Relaxed crystal structures

LiAg3Te (P4/nmm), relaxed in r2SCAN+rVV10:
{"group": "P4/nmm", "origin": 2, "cell": {"a": 4.393, "c": 10.654}, "sites": [["Li", "2a", 0.75, 0.25, 0], ["Te", "2c", 0.25, 0.25, 0.1524], ["Ag", "4f", 0.75, 0.25, 0.331], ["Ag", "2c", 0.25, 0.25, 0.5007]]}

LiPtTe (F-43m), relaxed in r2SCAN+rVV10:
{"group": "F-43m", "cell": {"a": 6.144}, "sites": [["Te", "4a", 0, 0, 0], ["Li", "4b", 0.5, 0.5, 0.5], ["Pt", "4c", 0.25, 0.25, 0.25]]}

MgRhTe (F-43m), relaxed in r2SCAN+rVV10:
{"group": "F-43m", "cell": {"a": 6.197}, "sites": [["Te", "4a", 0, 0, 0], ["Mg", "4b", 0.5, 0.5, 0.5], ["Rh", "4c", 0.25, 0.25, 0.25]]}

Pt3Zn2Te (I4/mmm), relaxed in r2SCAN+rVV10:
{"group": "I4/mmm", "cell": {"a": 4.015, "c": 25.141}, "sites": [["Pt", "4c", 0, 0.5, 0], ["Pt", "8g", 0, 0.5, 0.1377], ["Zn", "4e", 0, 0, 0.0677], ["Zn", "4e", 0, 0, 0.4301], ["Te", "4e", 0, 0, 0.209]]}

Lu2SbTe (R-3m), relaxed in r2SCAN+rVV10:
{"group": "R-3m", "cell": {"a": 4.261, "c": 20.871}, "sites": [["Te", "3a", 0, 0, 0], ["Sb", "3b", 0, 0, 0.5], ["Lu", "6c", 0, 0, 0.2458]]}

Ta2AsTe (P-6m2), relaxed in r2SCAN+rVV10:
{"group": "P-6m2", "cell": {"a": 3.517, "c": 7.141}, "sites": [["Ta", "2g", 0, 0, 0.2297], ["As", "1c", "1/3", "2/3", 0], ["Te", "1d", "1/3", "2/3", 0.5]]}

Ta2GeTe (P-6m2), relaxed in r2SCAN+rVV10:
{"group": "P-6m2", "cell": {"a": 3.502, "c": 7.218}, "sites": [["Ta", "2g", 0, 0, 0.2303], ["Ge", "1c", "1/3", "2/3", 0], ["Te", "1d", "1/3", "2/3", 0.5]]}

In2AsTe (R-3m), relaxed in r2SCAN:
{"group": "R-3m", "cell": {"a": 4.18, "c": 20.757}, "sites": [["Te", "3a", 0, 0, 0], ["As", "3b", 0, 0, 0.5], ["In", "6c", 0, 0, 0.2399]]}

In3As2Te (P-3m1), relaxed in r2SCAN+rVV10:
{"group": "P-3m1", "cell": {"a": 4.107, "c": 10.132}, "sites": [["Te", "1a", 0, 0, 0], ["In", "2d", "1/3", "2/3", 0.1938], ["As", "2d", "1/3", "2/3", 0.6611], ["In", "1b", 0, 0, 0.5]]}

In4AsTe3 (Pm-3m), relaxed in r2SCAN:
{"group": "Pm-3m", "cell": {"a": 6.1}, "sites": [["As", "1a", 0, 0, 0], ["Te", "3c", 0, 0.5, 0.5], ["In", "1b", 0.5, 0.5, 0.5], ["In", "3d", 0.5, 0, 0]]}

InGaAsTe (R3m), relaxed in r2SCAN:
{"group": "R3m", "cell": {"a": 4.051, "c": 20.231}, "sites": [["Te", "3a", 0, 0, 0], ["As", "3a", 0, 0, 0.4889], ["In", "3a", 0, 0, 0.2387], ["Ga", "3a", 0, 0, 0.76]]}

In2AsTe (R-3m), relaxed in r2SCAN+rVV10:
{"group": "R-3m", "cell": {"a": 4.157, "c": 20.65}, "sites": [["Te", "3a", 0, 0, 0], ["As", "3b", 0, 0, 0.5], ["In", "6c", 0, 0, 0.24]]}

CdInTe2 (R-3m), relaxed in r2SCAN:
{"group": "R-3m", "cell": {"a": 4.343, "c": 21.296}, "sites": [["In", "3a", 0, 0, 0], ["Cd", "3b", 0, 0, 0.5], ["Te", "6c", 0, 0, 0.248]]}

In3AsTe2 (P-3m1), relaxed in r2SCAN+rVV10:
{"group": "P-3m1", "cell": {"a": 4.226, "c": 10.472}, "sites": [["As", "1a", 0, 0, 0], ["In", "2d", "1/3", "2/3", 0.1413], ["Te", "2d", "1/3", "2/3", 0.6728], ["In", "1b", 0, 0, 0.5]]}
